Relaxed structures from a DFT study of the 180° domain wall on (11-20) in wurtzite MgSe

They can include metastable forms and reference structures, such as a clean host or a free molecule. Learned potentials proposed many of the starting structures, and made any amorphous part.

The unit cell (MgSe), relaxed in r2SCAN+rVV10:
{"group": "P6_3mc", "cell": {"a": 4.082, "c": 6.974}, "sites": [["Mg", "2b", "1/3", "2/3", 0.0665], ["Se", "2b", "1/3", "2/3", 0.4335]]}

The unit cell (MgSe), relaxed in LDA:
{"group": "P6_3mc", "cell": {"a": 4.048, "c": 6.914}, "sites": [["Mg", "2b", "1/3", "2/3", 0.0666], ["Se", "2b", "1/3", "2/3", 0.4334]]}

The unit cell (MgSe), relaxed in HSE06:
{"group": "P6_3mc", "cell": {"a": 4.102, "c": 6.996}, "sites": [["Mg", "2b", "1/3", "2/3", 0.0662], ["Se", "2b", "1/3", "2/3", 0.4338]]}

The unit cell (MgSe), relaxed in r2SCAN:
{"group": "P6_3mc", "cell": {"a": 4.095, "c": 6.991}, "sites": [["Mg", "2b", "1/3", "2/3", 0.0663], ["Se", "2b", "1/3", "2/3", 0.4337]]}

The unit cell (MgSe), relaxed in PBEsol:
{"group": "P6_3mc", "cell": {"a": 4.094, "c": 6.98}, "sites": [["Mg", "2b", "1/3", "2/3", 0.0663], ["Se", "2b", "1/3", "2/3", 0.4337]]}
